Relaxed structures from a DFT study of Al(acac)(CH3) adsorbed on Al/Co-terminated CoAl(110)

They can include metastable forms and reference structures, such as a clean host or a free molecule. Learned potentials proposed many of the starting structures, and made any amorphous part.

A slab (Al33C6Co32H10O2), relaxed in rev-vdW-DF2 with the first 32 atoms held:
83
Lattice="9.8332 0 0 -3.2777 9.2708 0 0 0 25" pbc="T T F"
Al 0 0 6
Co 2.458 0 6
Al 4.917 0 6
Co 7.375 0 6
Co -0.819 2.318 6
Al 1.639 2.318 6
Co 4.097 2.318 6
Al 6.555 2.318 6
Al -1.639 4.635 6
Co 0.819 4.635 6
Al 3.278 4.635 6
Co 5.736 4.635 6
Co -2.458 6.953 6
Al 0 6.953 6
Co 2.458 6.953 6
Al 4.917 6.953 6
Co 0.819 1.159 8.007
Al 3.278 1.159 8.007
Co 5.736 1.159 8.007
Al 8.194 1.159 8.007
Al 0 3.477 8.007
Co 2.458 3.477 8.007
Al 4.917 3.477 8.007
Co 7.375 3.477 8.007
Co -0.819 5.794 8.007
Al 1.639 5.794 8.007
Co 4.097 5.794 8.007
Al 6.555 5.794 8.007
Al -1.639 8.112 8.007
Co 0.819 8.112 8.007
Al 3.278 8.112 8.007
Co 5.736 8.112 8.007
Al 0.003 0.012 10
Al 4.921 0.005 10.007
Co 7.376 0.013 9.989
Al 1.646 2.307 10.012
Co 4.101 2.308 9.982
Co 8.999 2.326 10.003
Co 0.806 4.637 9.989
Al 3.273 4.625 9.989
Co 5.738 4.633 10.003
Al 0 6.948 10.042
Co -2.436 6.957 10.034
Co 2.455 6.957 9.985
Al 4.905 6.966 10.001
Co -0.823 9.254 10.021
Al 6.564 2.324 10.052
Al -1.635 4.635 10.06
Co 0.818 1.139 11.933
Co 2.49 3.477 11.924
Co 4.033 5.785 11.898
Co 0.857 8.135 11.925
Co 5.721 8.155 11.926
Co 5.723 1.133 11.952
Al 6.466 5.817 11.986
Al 3.267 1.163 12.14
Al 0.073 3.431 12.066
Al 4.924 3.436 12.068
Co 7.428 3.535 12.102
Co -0.718 5.757 12.11
Al 1.667 5.779 12.069
Al 3.315 8.118 12.141
Al 8.185 1.168 12.162
Al -1.657 8.104 12.279
O 6.228 5.532 13.84
C 7.214 4.464 13.944
C -1.254 5.033 14.01
C -0.845 6.411 14.055
O -1.773 7.497 14.128
Al 6.189 7.378 14.185
H -0.529 4.349 14.472
H 0.83 7.708 14.546
H 1.136 5.972 14.85
H 5.849 3.106 14.942
C 0.372 6.764 14.884
C 6.847 3.54 15.09
H 7.568 2.714 15.171
H 0.054 6.902 15.934
H 4.333 7.659 15.935
C 5.411 7.884 15.907
H 6.848 4.108 16.04
H 5.53 8.964 16.092
H 5.893 7.344 16.737

A slab (Al33C6Co32H10O2), relaxed in rev-vdW-DF2 with the first 32 atoms held:
83
Lattice="9.8332 0 0 -3.2777 9.2708 0 0 0 25" pbc="T T F"
Al 0 0 6
Co 2.458 0 6
Al 4.917 0 6
Co 7.375 0 6
Co -0.819 2.318 6
Al 1.639 2.318 6
Co 4.097 2.318 6
Al 6.555 2.318 6
Al -1.639 4.635 6
Co 0.819 4.635 6
Al 3.278 4.635 6
Co 5.736 4.635 6
Co -2.458 6.953 6
Al 0 6.953 6
Co 2.458 6.953 6
Al 4.917 6.953 6
Co 0.819 1.159 8.007
Al 3.278 1.159 8.007
Co 5.736 1.159 8.007
Al 8.194 1.159 8.007
Al 0 3.477 8.007
Co 2.458 3.477 8.007
Al 4.917 3.477 8.007
Co 7.375 3.477 8.007
Co -0.819 5.794 8.007
Al 1.639 5.794 8.007
Co 4.097 5.794 8.007
Al 6.555 5.794 8.007
Al -1.639 8.112 8.007
Co 0.819 8.112 8.007
Al 3.278 8.112 8.007
Co 5.736 8.112 8.007
Co 2.462 0.017 10.021
Co -0.816 2.314 9.985
Al 1.639 2.323 10.042
Co 4.074 2.314 10.034
Al 6.567 2.305 10.001
Al -1.634 4.646 9.989
Co 0.833 4.634 9.989
Co 5.734 4.638 10.003
Co 2.473 6.945 10.003
Co -2.463 6.963 9.982
Al -0.008 6.964 10.012
Al 1.635 9.259 10
Co 4.096 9.258 9.989
Al 6.551 9.266 10.007
Al 3.274 4.636 10.06
Al 4.908 6.947 10.052
Co 0.782 1.136 11.925
Co 5.75 1.116 11.926
Co 7.439 3.486 11.898
Co -0.851 5.794 11.924
Co 0.821 8.133 11.933
Al 5.006 3.454 11.986
Co 5.748 8.139 11.952
Al 8.157 1.153 12.14
Al -0.028 3.492 12.069
Co 2.357 3.515 12.11
Co 4.045 5.736 12.102
Al 1.566 5.84 12.065
Al 6.548 5.835 12.068
Al -1.629 8.108 12.14
Al 3.287 8.103 12.161
Al 3.296 1.167 12.279
O 5.245 3.739 13.84
C 4.26 4.807 13.944
C 2.895 4.24 14.01
O 3.411 1.775 14.129
C 2.484 2.861 14.055
Al 5.283 1.893 14.184
H 0.807 1.567 14.546
H 2.17 4.924 14.472
H 0.504 3.304 14.85
C 1.267 2.511 14.884
H 5.627 6.163 14.941
C 4.628 5.731 15.09
H 3.908 6.557 15.171
C 6.062 1.381 15.904
H 7.141 1.603 15.929
H 1.584 2.373 15.934
H 4.627 5.162 16.04
H 5.941 0.302 16.088
H 5.585 1.923 16.737

A slab (Al33C6Co32H10O2), relaxed in rev-vdW-DF2 with the first 32 atoms held:
83
Lattice="9.8332 0 0 -3.2777 9.2708 0 0 0 25" pbc="T T F"
Al 0 0 6
Co 2.458 0 6
Al 4.917 0 6
Co 7.375 0 6
Co -0.819 2.318 6
Al 1.639 2.318 6
Co 4.097 2.318 6
Al 6.555 2.318 6
Al -1.639 4.635 6
Co 0.819 4.635 6
Al 3.278 4.635 6
Co 5.736 4.635 6
Co -2.458 6.953 6
Al 0 6.953 6
Co 2.458 6.953 6
Al 4.917 6.953 6
Co 0.819 1.159 8.007
Al 3.278 1.159 8.007
Co 5.736 1.159 8.007
Al 8.194 1.159 8.007
Al 0 3.477 8.007
Co 2.458 3.477 8.007
Al 4.917 3.477 8.007
Co 7.375 3.477 8.007
Co -0.819 5.794 8.007
Al 1.639 5.794 8.007
Co 4.097 5.794 8.007
Al 6.555 5.794 8.007
Al -1.639 8.112 8.007
Co 0.819 8.112 8.007
Al 3.278 8.112 8.007
Co 5.736 8.112 8.007
Al 0.006 0.011 9.986
Co 2.467 0 9.982
Al 4.922 -0.001 10.002
Al 1.648 2.316 10.017
Co 4.101 2.314 9.985
Al 6.557 2.315 10.039
Co 9.004 2.329 10.003
Al 3.277 4.63 9.991
Co 5.755 4.633 10.033
Co 0.803 4.652 10.002
Co 7.379 6.927 10.019
Co 2.449 6.955 9.988
Al 4.906 6.955 10.025
Co 4.103 9.266 9.985
Al -1.635 4.64 10.067
Al -0.007 6.944 10.05
Co 0.81 1.147 11.934
Co 5.714 1.117 11.938
Co 2.478 3.504 11.933
Co 4.039 5.756 11.916
Co 0.848 8.147 11.937
Co 5.771 8.163 11.944
Al 0.079 3.438 12.038
Co 7.412 3.462 12.045
Al -1.632 8.14 11.999
Al 8.186 1.12 12.086
Al 3.262 1.184 12.137
Al 4.901 3.444 12.091
Al 1.642 5.803 12.087
Al 6.444 5.837 12.149
Al 3.321 8.096 12.144
Co -0.855 5.75 12.227
H 7.224 3.095 13.782
C 7.946 5.231 13.979
O 6.688 5.868 14.072
Al 6.33 7.725 14.241
C -0.694 5.982 14.309
C 7.825 3.812 14.457
H 0.173 5.402 14.638
H -1.037 3.345 14.671
C -0.707 7.327 14.799
O -1.757 8.075 14.834
H 0.688 8.921 15.095
H 1.413 7.288 15.243
H 7.196 3.794 15.366
C 0.52 7.892 15.444
H 4.159 7.705 15.611
C 5.164 8.126 15.768
H 5.047 9.214 15.901
H 0.348 7.936 16.534
H 5.567 7.713 16.708

A slab (Al33C6Co32H10O2), relaxed in rev-vdW-DF2 with the first 32 atoms held:
83
Lattice="9.8332 0 0 -3.2777 9.2708 0 0 0 25" pbc="T T F"
Al 0 0 6
Co 2.458 0 6
Al 4.917 0 6
Co 7.375 0 6
Co -0.819 2.318 6
Al 1.639 2.318 6
Co 4.097 2.318 6
Al 6.555 2.318 6
Al -1.639 4.635 6
Co 0.819 4.635 6
Al 3.278 4.635 6
Co 5.736 4.635 6
Co -2.458 6.953 6
Al 0 6.953 6
Co 2.458 6.953 6
Al 4.917 6.953 6
Co 0.819 1.159 8.007
Al 3.278 1.159 8.007
Co 5.736 1.159 8.007
Al 8.194 1.159 8.007
Al 0 3.477 8.007
Co 2.458 3.477 8.007
Al 4.917 3.477 8.007
Co 7.375 3.477 8.007
Co -0.819 5.794 8.007
Al 1.639 5.794 8.007
Co 4.097 5.794 8.007
Al 6.555 5.794 8.007
Al -1.639 8.112 8.007
Co 0.819 8.112 8.007
Al 3.278 8.112 8.007
Co 5.736 8.112 8.007
Co 7.369 0.005 9.983
Al 9.822 0.004 9.99
Co -0.816 2.324 9.976
Al 1.649 2.321 10.001
Co 4.1 2.303 10.021
Al 6.561 2.321 10.01
Al -1.632 4.64 10.036
Al 3.287 4.63 9.997
Co 5.745 4.628 9.975
Co 0.797 4.653 10.012
Co -2.436 6.94 10.027
Al 4.907 6.944 9.985
Co 2.435 6.959 9.993
Co -0.796 9.261 10.049
Al 1.64 9.268 10.043
Al 0.005 6.96 10.086
Co 0.8 1.161 11.922
Co 5.781 1.174 11.944
Co 2.477 3.495 11.917
Co 7.379 3.468 11.94
Co 4.099 5.784 11.919
Co 5.68 8.105 11.89
Al 6.484 5.78 12.028
Al -1.752 8.136 12.045
Al 8.233 1.166 12.127
Al 0.047 3.412 12.056
Al 4.923 3.492 12.13
Al 1.709 5.758 12.057
Al 3.322 8.082 12.053
Al 3.247 1.205 12.205
Co -0.807 5.797 12.222
Co 0.93 8.113 12.169
H -1.243 4.849 13.502
C -0.695 7.076 13.963
O -1.787 7.947 14
O 3.22 0.776 14.108
C 0.624 7.651 14.139
C 0.937 9.039 14.087
Al 1.35 0.564 14.175
H 5.867 1.163 14.349
C -0.969 5.694 14.39
H 1.379 6.996 14.587
C 5.445 0.252 14.814
H 2.954 8.754 14.849
H -0.139 5.216 14.926
H -1.912 5.627 14.948
H 5.155 0.518 15.847
C 0.59 1.072 15.907
H 9.349 0.832 15.954
H 0.694 2.157 16.073
H 1.092 0.554 16.74

A slab (Al33C6Co32H10O2), relaxed in rev-vdW-DF2 with the first 32 atoms held:
83
Lattice="9.8332 0 0 -3.2777 9.2708 0 0 0 25" pbc="T T F"
Al 0 0 6
Co 2.458 0 6
Al 4.917 0 6
Co 7.375 0 6
Co -0.819 2.318 6
Al 1.639 2.318 6
Co 4.097 2.318 6
Al 6.555 2.318 6
Al -1.639 4.635 6
Co 0.819 4.635 6
Al 3.278 4.635 6
Co 5.736 4.635 6
Co -2.458 6.953 6
Al 0 6.953 6
Co 2.458 6.953 6
Al 4.917 6.953 6
Co 0.819 1.159 8.007
Al 3.278 1.159 8.007
Co 5.736 1.159 8.007
Al 8.194 1.159 8.007
Al 0 3.477 8.007
Co 2.458 3.477 8.007
Al 4.917 3.477 8.007
Co 7.375 3.477 8.007
Co -0.819 5.794 8.007
Al 1.639 5.794 8.007
Co 4.097 5.794 8.007
Al 6.555 5.794 8.007
Al -1.639 8.112 8.007
Co 0.819 8.112 8.007
Al 3.278 8.112 8.007
Co 5.736 8.112 8.007
Al 4.919 0.003 10.007
Co -0.798 2.308 10.02
Co 4.091 2.326 9.988
Al 6.554 2.316 10.001
Al -1.64 4.642 10.007
Co 0.829 4.636 9.982
Al 3.28 4.642 10.016
Co 5.735 4.633 9.994
Al 4.905 6.933 9.978
Co -2.457 6.969 10.008
Al -0.001 6.95 10.008
Co 2.461 6.955 9.993
Co 4.1 9.261 9.977
Al 0.011 0.009 10.083
Co 2.428 0 10.053
Al 1.637 2.315 10.052
Co 5.736 1.178 11.924
Co 2.481 3.52 11.94
Co 7.374 3.46 11.92
Co -0.811 5.804 11.925
Co 4.103 5.813 11.942
Co 5.67 8.021 11.918
Co 0.814 8.11 11.91
Al 8.171 1.116 12.053
Al 3.304 1.167 12.052
Al -0.011 3.531 12.056
Al 4.927 3.492 12.139
Al 1.644 5.814 12.141
Al 6.58 5.774 12.105
Al 3.264 8.137 12.15
Co 0.847 1.219 12.217
Al -1.651 8.071 12.321
C 1.5 0.645 14.103
O -2.041 8.53 14.222
C 0.411 1.601 14.277
Al 6.005 7.878 14.266
H 3.625 0.369 14.545
H 0.755 2.618 14.497
H 3.027 2.041 14.805
C 2.766 0.975 14.878
C 8.997 1.304 14.917
O 8.55 0.11 15.066
H 8.411 3.381 15.069
H 6.538 5.578 15.313
H 7.12 2.185 15.432
C 8.191 2.407 15.528
H 4.847 6.018 15.613
C 5.873 6.418 15.576
H 2.58 0.723 15.938
H 8.431 2.465 16.605
H 6.147 6.757 16.589
